Relaxed structures from a DFT study of interstitial Cu at the prismatic stacking fault on (11-20) in GaN (P63mc)

They can include metastable forms and reference structures, such as a clean host or a free molecule. Learned potentials proposed many of the starting structures, and made any amorphous part.

A guest at one site (CuGa120N120, charge +1), relaxed in r2SCAN:
241
Lattice="10.3685 0 0 0 11.0286 0 -2.5921 0 24.0629" pbc="T T T"
Ga -0.001 0.917 0.728
N 3.231 0.917 0.732
Ga 5.183 0.917 0.729
N 8.415 0.917 0.729
N 0.639 4.594 0.729
Ga 2.591 4.594 0.723
N 5.824 4.595 0.73
Ga 7.776 4.595 0.727
Ga -0.002 6.431 0.724
N 3.231 6.431 0.722
Ga 5.184 6.432 0.726
N 8.415 6.431 0.728
N 0.639 10.109 0.729
Ga 2.591 10.109 0.726
N 5.823 10.11 0.728
Ga 7.775 10.109 0.726
N 0.639 1.835 2.322
Ga 2.592 1.835 2.319
N 5.822 1.836 2.322
Ga 7.775 1.837 2.315
Ga -0.002 3.671 2.313
N 3.232 3.671 2.311
Ga 5.184 3.673 2.314
N 8.415 3.673 2.319
N 0.637 7.35 2.317
Ga 2.59 7.351 2.304
N 5.823 7.352 2.317
Ga 7.774 7.351 2.313
Ga -0.003 9.186 2.313
N 3.229 9.188 2.319
Ga 5.182 9.188 2.314
N 8.414 9.188 2.317
Ga -0.002 0.912 3.904
N 3.23 0.912 3.917
Ga 5.183 0.914 3.907
N 8.414 0.916 3.909
N 0.638 4.588 3.909
Ga 2.591 4.589 3.891
N 5.822 4.592 3.908
Ga 7.774 4.593 3.903
Ga -0.004 6.425 3.898
N 3.229 6.428 3.893
Ga 5.182 6.429 3.899
N 8.413 6.43 3.907
N 0.635 10.104 3.91
Ga 2.588 10.108 3.903
N 5.82 10.106 3.909
Ga 7.772 10.108 3.9
N 0.643 1.823 5.505
Ga 2.595 1.823 5.505
N 5.819 1.827 5.509
Ga 7.773 1.835 5.492
Ga -0.005 3.66 5.488
N 3.233 3.655 5.477
Ga 5.186 3.667 5.49
N 8.413 3.67 5.499
N 0.632 7.344 5.497
Ga 2.584 7.362 5.46
N 5.82 7.355 5.493
Ga 7.771 7.354 5.488
Ga -0.009 9.181 5.488
N 3.219 9.199 5.506
Ga 5.172 9.188 5.491
N 8.408 9.191 5.499
Ga 2.577 4.594 7.027
N 3.243 6.406 7.013
Ga 0 0.897 7.077
N 3.23 0.915 7.138
Ga 5.183 0.904 7.094
N 8.42 0.916 7.087
N 0.629 4.573 7.086
N 5.83 4.591 7.08
Ga 7.776 4.599 7.078
Ga -0.022 6.402 7.063
Ga 5.193 6.419 7.064
N 8.403 6.437 7.088
N 0.625 10.089 7.099
Ga 2.572 10.108 7.103
N 5.802 10.097 7.094
Ga 7.752 10.117 7.07
N 3.232 3.746 8.619
Ga 2.597 7.247 8.581
Ga -0.057 9.131 8.638
N 3.214 9.104 8.641
N 0.667 1.813 8.68
Ga 2.612 1.909 8.687
N 5.861 1.87 8.651
Ga 7.801 1.865 8.661
Ga 0.007 3.653 8.691
Ga 5.172 3.687 8.669
N 8.434 3.686 8.679
N 0.647 7.321 8.662
N 5.813 7.344 8.677
Ga 7.754 7.352 8.683
Ga 5.171 9.174 8.69
N 8.397 9.178 8.654
Ga -0.008 0.911 10.207
N 8.43 0.969 10.235
N 5.828 4.537 10.246
Ga 2.599 4.578 10.228
Ga 7.775 4.58 10.241
Ga -0.005 6.432 10.232
N 3.224 6.491 10.233
Ga 5.177 6.45 10.244
N 8.424 6.489 10.244
N 5.878 10.109 10.195
Ga 7.818 10.103 10.217
Ga 5.356 1.11 10.3
N 0.656 4.521 10.258
Ga 2.337 9.299 10.306
N 0.568 9.946 10.279
N 3.394 1.653 10.425
Cu 3.439 0 11.169
N 3.394 9.377 11.916
Ga 2.338 1.73 12.035
Ga 5.355 9.92 12.04
N 5.878 0.921 12.146
Ga 7.818 0.927 12.123
N 0.568 1.083 12.062
N 3.224 4.539 12.107
N 8.424 4.541 12.096
Ga -0.005 4.598 12.108
Ga 5.177 4.579 12.097
N 0.656 6.508 12.082
Ga 2.599 6.452 12.113
N 5.828 6.493 12.094
Ga 7.775 6.45 12.099
Ga -0.008 10.118 12.134
N 8.43 10.06 12.105
Ga 0.007 7.376 13.65
Ga -0.057 1.898 13.702
N 3.215 1.926 13.699
Ga 5.171 1.855 13.651
N 8.397 1.852 13.687
N 0.647 3.708 13.678
N 5.813 3.686 13.664
Ga 7.754 3.677 13.657
N 3.232 7.284 13.721
Ga 5.172 7.343 13.672
N 8.434 7.344 13.662
Ga 2.612 9.12 13.654
N 0.667 9.217 13.661
N 5.861 9.16 13.689
Ga 7.801 9.164 13.679
Ga 2.597 3.782 13.759
N 0.625 0.941 15.242
Ga 2.572 0.922 15.238
N 5.802 0.933 15.247
N 3.23 10.115 15.202
Ga 5.183 10.126 15.247
Ga 7.752 0.913 15.27
Ga -0.022 4.628 15.277
N 3.243 4.623 15.327
Ga 5.193 4.611 15.277
N 8.403 4.592 15.252
Ga 2.577 6.436 15.313
N 5.83 6.438 15.261
Ga 7.776 6.43 15.263
N 0.629 6.456 15.255
Ga 0 10.132 15.264
N 8.419 10.113 15.254
N 3.219 1.831 16.834
Ga 5.172 1.842 16.849
N 8.408 1.839 16.842
N 0.632 3.686 16.843
N 5.82 3.675 16.848
N 8.413 7.36 16.842
N 0.643 9.206 16.835
Ga 2.595 9.206 16.835
N 5.819 9.202 16.832
Ga 7.773 9.195 16.849
Ga -0.009 1.848 16.853
Ga 2.584 3.667 16.88
Ga 7.771 3.676 16.852
Ga -0.005 7.37 16.852
N 3.233 7.375 16.864
Ga 5.186 7.362 16.85
N 0.635 0.926 18.431
Ga 2.588 0.921 18.438
N 5.82 0.923 18.432
Ga 7.772 0.922 18.44
N -1.956 4.6 18.433
Ga -0.004 4.605 18.442
N 3.229 4.602 18.448
Ga 5.182 4.601 18.442
N 0.638 6.442 18.431
Ga 2.591 6.441 18.449
N 5.822 6.438 18.433
Ga 7.774 6.437 18.438
N -1.955 10.114 18.432
Ga -0.002 10.118 18.437
N 3.23 10.117 18.424
Ga 5.183 10.116 18.434
N -1.955 1.842 20.023
Ga -0.003 1.843 20.028
N 3.229 1.842 20.022
Ga 5.182 1.842 20.027
N 0.638 3.68 20.023
Ga 2.59 3.679 20.036
N 5.823 3.678 20.024
Ga 7.774 3.679 20.027
N -1.954 7.356 20.022
Ga -0.002 7.358 20.026
N 3.232 7.359 20.03
Ga 5.184 7.357 20.027
N 0.639 9.195 20.018
Ga 2.592 9.194 20.021
N 5.822 9.194 20.018
Ga 7.775 9.193 20.025
N 0.639 0.921 21.612
Ga 2.591 0.92 21.614
N 5.823 0.92 21.612
Ga 7.775 0.92 21.615
N -1.953 4.598 21.613
Ga -0.002 4.598 21.615
N 3.232 4.599 21.619
Ga 5.184 4.598 21.616
N 0.639 6.435 21.61
Ga 2.591 6.436 21.618
N 5.824 6.435 21.612
Ga 7.776 6.435 21.613
N -1.953 10.112 21.612
Ga -0.001 10.113 21.613
N 3.231 10.113 21.609
Ga 5.183 10.112 21.612
N -1.953 1.839 23.203
Ga 0 1.839 23.204
N 3.231 1.839 23.204
Ga 5.184 1.839 23.203
N 0.639 3.675 23.2
Ga 2.592 3.676 23.205
N 5.824 3.675 23.203
Ga 7.776 3.675 23.202
N -1.953 7.354 23.201
Ga -0.001 7.354 23.199
N 3.232 7.355 23.204
Ga 5.184 7.354 23.202
N 0.639 9.191 23.2
Ga 2.592 9.191 23.2
N 5.823 9.191 23.2
Ga 7.776 9.191 23.201
